Relaxed structures: P63mc ZnO(0001)B on P-3m1 ZrSe2(0001)

4 cells of ZnO(0001)B on 3 of ZrSe2(0001), with [2-1-10] along [1-100]; the film is strained by +1.7% and +1.7% in the plane and −1.8% along its normal. The learned potential PET-MAD placed the film on the substrate, for up to three pairs of terminations. DFT then relaxed up to 6 Å on each side of the interface, with the rest of the substrate held and the rest of the film rigid, and the same atoms of each slab alone.

The interface (36 O, 24 Se, 36 Zn and 12 Zr atoms), relaxed in r2SCAN+rVV10:
108
Lattice="0 6.5747 0 -5.6939 -3.2873 0 0 0 60.48" pbc="T T F"
Se -5.692 1.095 7.458
Se -1.897 1.095 7.458
Se -3.795 4.383 7.458
Zr -3.801 -0.009 9.02
Zr -1.903 3.279 9.02
Zr -0.005 6.566 9.02
Se -1.899 -1.095 10.578
Se -3.797 2.193 10.578
Se -0.002 2.193 10.578
Se -3.796 -2.192 13.596
Se -1.898 1.096 13.596
Se 0 4.383 13.596
Zr -3.796 0 15.164
Zr 0 0 15.164
Zr -1.898 3.287 15.164
Se -1.898 -1.096 16.731
Se -3.796 2.192 16.731
Se 0 2.192 16.731
Se -3.796 -2.192 19.789
Se -1.898 1.096 19.789
Se 0 4.383 19.789
Zr -3.796 0 21.356
Zr 0 0 21.356
Zr -1.898 3.287 21.356
Se -1.898 -1.096 22.924
Se -3.796 2.192 22.924
Se 0 2.192 22.924
Se -3.832 -2.179 25.943
Se -1.879 1.115 25.942
Se -0.003 4.351 25.942
Zr -3.736 0.03 27.496
Zr -1.964 3.328 27.497
Zr -0.013 6.501 27.497
Se -0.005 2.191 29.004
Se -1.903 -1.097 29.106
Se -3.802 2.19 29.101
Zn -0.016 2.178 31.38
O -4.822 -2.647 32.323
O -4.822 0.43 32.324
O -1.792 2.178 32.322
O -1.915 5.465 32.396
Zn -3.812 2.178 32.667
Zn -3.696 -1.109 33.02
Zn -1.024 0.433 33.019
Zn -1.024 3.923 33.02
O -3.812 2.178 34.739
O -3.813 -1.109 34.977
O -0.965 0.535 34.976
O -0.965 3.821 34.977
Zn -4.743 0.567 35.462
Zn -1.951 2.178 35.462
Zn -4.743 3.79 35.462
Zn -1.914 5.465 35.509
O -4.761 0.535 37.459
O -1.914 2.178 37.459
O -4.761 3.822 37.459
O -1.914 5.465 37.459
Zn -3.812 -1.109 38.025
Zn -0.965 0.534 38.025
Zn -3.812 2.178 38.025
Zn -0.965 3.822 38.025
O -3.811 -1.109 40.012
O -0.965 0.534 40.012
O -3.811 2.178 40.012
O -0.965 3.822 40.012
Zn -4.76 0.534 40.579
Zn -1.913 2.178 40.579
Zn -4.76 3.822 40.579
Zn -1.913 5.465 40.579
O -4.761 0.535 42.567
O -1.914 2.178 42.567
O -4.761 3.822 42.567
O -1.914 5.465 42.567
Zn -3.812 -1.109 43.133
Zn -0.965 0.534 43.133
Zn -3.812 2.178 43.133
Zn -0.965 3.822 43.133
O -3.811 -1.109 45.12
O -0.965 0.534 45.12
O -3.811 2.178 45.12
O -0.965 3.822 45.12
Zn -4.76 0.534 45.687
Zn -1.913 2.178 45.687
Zn -4.76 3.822 45.687
Zn -1.913 5.465 45.687
O -4.761 0.535 47.675
O -1.914 2.178 47.675
O -4.761 3.822 47.675
O -1.914 5.465 47.675
Zn -3.812 -1.109 48.24
Zn -0.965 0.534 48.24
Zn -3.812 2.178 48.24
Zn -0.965 3.822 48.24
O -3.812 -1.105 50.222
O -0.964 0.537 50.222
O -3.811 2.181 50.222
O -0.965 3.825 50.184
Zn -4.759 3.825 50.715
Zn -4.812 0.537 50.855
Zn -1.887 2.224 50.852
Zn -1.888 5.423 50.857
O -4.757 -2.745 52.809
O -1.942 -1.049 52.789
O -4.705 0.545 52.79
O -1.936 2.139 52.787
Zn -3.798 -1.075 53.033
Zn -0.989 0.542 53.031
Zn -3.791 2.16 53.032

The strained slab of P63mc ZnO(0001)B alone (36 O and 36 Zn atoms), relaxed in r2SCAN+rVV10:
72
Lattice="0 6.5747 0 -5.6939 -3.2873 0 0 0 34.56" pbc="T T F"
Zn -0.015 2.179 6.477
O -4.818 -2.651 7.3
O -4.818 0.434 7.3
O -1.796 2.179 7.3
O -1.913 5.466 7.407
Zn -3.811 2.179 7.684
Zn -3.679 -1.109 8.044
Zn -1.03 0.421 8.044
Zn -1.03 3.936 8.045
O -3.811 2.178 9.74
O -3.815 -1.11 9.989
O -0.962 0.538 9.989
O -0.962 3.818 9.989
Zn -4.741 0.567 10.495
Zn -1.951 2.178 10.495
Zn -4.741 3.788 10.495
Zn -1.913 5.465 10.539
O -4.76 0.534 12.479
O -1.913 2.178 12.479
O -4.76 3.822 12.479
O -1.913 5.465 12.479
Zn -3.811 -1.109 13.045
Zn -0.964 0.534 13.045
Zn -3.811 2.178 13.045
Zn -0.964 3.822 13.045
O -3.81 -1.11 15.033
O -0.963 0.534 15.033
O -3.81 2.178 15.033
O -0.963 3.821 15.033
Zn -4.758 0.534 15.599
Zn -1.912 2.178 15.599
Zn -4.758 3.822 15.599
Zn -1.912 5.465 15.599
O -4.76 0.534 17.587
O -1.913 2.178 17.587
O -4.76 3.822 17.587
O -1.913 5.465 17.587
Zn -3.811 -1.109 18.153
Zn -0.964 0.534 18.153
Zn -3.811 2.178 18.153
Zn -0.964 3.822 18.153
O -3.81 -1.11 20.14
O -0.963 0.534 20.14
O -3.81 2.178 20.14
O -0.963 3.821 20.14
Zn -4.758 0.534 20.707
Zn -1.912 2.178 20.707
Zn -4.758 3.822 20.707
Zn -1.912 5.465 20.707
O -4.76 0.534 22.695
O -1.913 2.178 22.695
O -4.76 3.822 22.695
O -1.913 5.465 22.695
Zn -3.811 -1.109 23.261
Zn -0.964 0.534 23.261
Zn -3.811 2.178 23.261
Zn -0.964 3.822 23.261
O -3.81 -1.106 25.243
O -0.962 0.537 25.243
O -3.809 2.181 25.243
O -0.963 3.825 25.204
Zn -4.758 3.825 25.736
Zn -4.81 0.537 25.875
Zn -1.886 2.224 25.872
Zn -1.886 5.423 25.877
O -4.755 -2.745 27.83
O -1.941 -1.049 27.81
O -4.703 0.545 27.81
O -1.935 2.139 27.807
Zn -3.797 -1.075 28.053
Zn -0.987 0.542 28.051
Zn -3.789 2.159 28.053

The interface (36 O, 24 Se, 36 Zn and 12 Zr atoms), relaxed in r2SCAN+rVV10:
108
Lattice="0 6.5747 0 -5.6939 -3.2873 0 0 0 60.48" pbc="T T F"
Se -5.692 1.095 7.139
Se -1.897 1.095 7.139
Se -3.795 4.383 7.139
Zr -3.801 -0.009 8.701
Zr -1.903 3.279 8.701
Zr -0.005 6.566 8.701
Se -1.899 -1.095 10.259
Se -3.797 2.193 10.259
Se -0.002 2.193 10.259
Se -3.796 -2.192 13.277
Se -1.898 1.096 13.277
Se 0 4.383 13.277
Zr -3.796 0 14.845
Zr 0 0 14.845
Zr -1.898 3.287 14.845
Se -1.898 -1.096 16.413
Se -3.796 2.192 16.413
Se 0 2.192 16.413
Se -3.796 -2.192 19.47
Se -1.898 1.096 19.47
Se 0 4.383 19.47
Zr -3.796 0 21.037
Zr 0 0 21.037
Zr -1.898 3.287 21.037
Se -1.898 -1.096 22.605
Se -3.796 2.192 22.605
Se 0 2.192 22.605
Se -5.68 1.106 25.624
Se -1.907 1.109 25.625
Se -3.796 4.375 25.624
Zr -3.792 -0.007 27.181
Zr -0.009 0.008 27.181
Zr -1.888 3.3 27.181
Se -5.691 -1.091 28.716
Se -1.896 -1.091 28.707
Se -3.793 2.196 28.846
O -3.765 -1.106 31.322
O -0.987 0.514 31.321
O -0.975 3.872 31.322
Zn -4.892 -2.519 31.77
Zn -1.908 -1.098 31.776
Zn -4.883 0.313 31.77
Zn -1.649 2.195 31.769
O -4.746 0.559 33.723
O -1.93 2.19 33.722
O -4.75 3.814 33.723
O -1.91 -1.099 33.808
Zn -3.794 -1.102 34.314
Zn -0.97 0.534 34.314
Zn -3.809 2.187 34.322
Zn -0.967 3.845 34.314
O -3.809 -1.1 36.292
O -0.962 0.544 36.292
O -3.809 2.188 36.292
O -0.962 3.831 36.292
Zn -4.757 -2.743 36.859
Zn -1.91 -1.1 36.859
Zn -4.757 0.544 36.859
Zn -1.91 2.188 36.859
O -4.758 -2.743 38.847
O -1.911 -1.1 38.847
O -4.758 0.544 38.847
O -1.911 2.188 38.847
Zn -3.809 -1.099 39.413
Zn -0.963 0.544 39.413
Zn -3.809 2.188 39.413
Zn -0.963 3.832 39.413
O -3.809 -1.1 41.4
O -0.962 0.544 41.4
O -3.809 2.188 41.4
O -0.962 3.831 41.4
Zn -4.757 -2.743 41.967
Zn -1.91 -1.1 41.967
Zn -4.757 0.544 41.967
Zn -1.91 2.188 41.967
O -4.758 -2.743 43.955
O -1.911 -1.1 43.955
O -4.758 0.544 43.955
O -1.911 2.188 43.955
Zn -3.809 -1.099 44.521
Zn -0.963 0.544 44.521
Zn -3.809 2.188 44.521
Zn -0.963 3.832 44.521
O -3.809 -1.1 46.508
O -0.962 0.544 46.508
O -3.809 2.188 46.508
O -0.962 3.831 46.508
Zn -4.757 -2.743 47.075
Zn -1.91 -1.1 47.075
Zn -4.757 0.544 47.075
Zn -1.91 2.188 47.075
O -4.758 0.547 49.027
O -4.808 -2.741 49.062
O -1.885 -1.053 49.061
O -1.887 2.147 49.06
Zn -0.994 3.833 49.55
Zn -3.793 -1.124 49.552
Zn -3.792 2.217 49.554
Zn -0.963 0.547 49.875
O -3.831 -1.051 51.507
O -3.832 2.153 51.51
O -0.914 3.837 51.505
Zn -4.759 0.551 51.727
O -0.961 0.551 51.934
Zn -4.558 3.839 52.343
Zn -2.006 5.312 52.344
Zn -2.008 2.365 52.35
O -2.858 3.84 53.351

The strained slab of P63mc ZnO(0001)B alone (36 O and 36 Zn atoms), relaxed in r2SCAN+rVV10:
72
Lattice="0 6.5747 0 -5.6939 -3.2873 0 0 0 35.84" pbc="T T F"
O -3.775 -1.099 6.878
O -0.978 0.516 6.879
O -0.979 3.861 6.878
Zn -1.91 -1.099 7.332
Zn -4.901 -2.492 7.401
Zn -4.903 0.293 7.4
Zn -1.622 2.188 7.401
O -4.751 0.556 9.343
O -1.924 2.188 9.344
O -4.75 3.82 9.344
O -1.91 -1.099 9.386
Zn -3.784 -1.099 9.934
Zn -0.973 0.523 9.934
Zn -3.809 2.188 9.937
Zn -0.974 3.852 9.934
O -3.809 -1.1 11.91
O -0.962 0.544 11.91
O -3.809 2.188 11.91
O -0.962 3.831 11.91
Zn -4.757 -2.743 12.477
Zn -1.911 -1.1 12.477
Zn -4.757 0.544 12.477
Zn -1.911 2.188 12.477
O -4.758 -2.743 14.465
O -1.911 -1.099 14.465
O -4.758 0.544 14.465
O -1.911 2.188 14.465
Zn -3.81 -1.099 15.031
Zn -0.963 0.544 15.031
Zn -3.81 2.188 15.031
Zn -0.963 3.832 15.031
O -3.809 -1.1 17.018
O -0.962 0.544 17.018
O -3.809 2.188 17.018
O -0.962 3.831 17.018
Zn -4.757 -2.743 17.585
Zn -1.911 -1.1 17.585
Zn -4.757 0.544 17.585
Zn -1.911 2.188 17.585
O -4.758 -2.743 19.573
O -1.911 -1.099 19.573
O -4.758 0.544 19.573
O -1.911 2.188 19.573
Zn -3.81 -1.099 20.139
Zn -0.963 0.544 20.139
Zn -3.81 2.188 20.139
Zn -0.963 3.832 20.139
O -3.809 -1.1 22.126
O -0.962 0.544 22.126
O -3.809 2.188 22.126
O -0.962 3.831 22.126
Zn -4.757 -2.743 22.693
Zn -1.911 -1.1 22.693
Zn -4.757 0.544 22.693
Zn -1.911 2.188 22.693
O -4.758 0.547 24.645
O -4.809 -2.741 24.68
O -1.885 -1.053 24.679
O -1.887 2.147 24.678
Zn -3.793 -1.124 25.169
Zn -3.793 2.217 25.172
Zn -0.995 3.833 25.168
Zn -0.963 0.547 25.493
O -3.831 -1.051 27.125
O -3.832 2.153 27.128
O -0.914 3.837 27.123
Zn -4.759 0.551 27.345
O -0.961 0.551 27.552
Zn -2.008 2.365 27.968
Zn -4.558 3.839 27.961
Zn -2.006 5.312 27.962
O -2.858 3.84 28.968
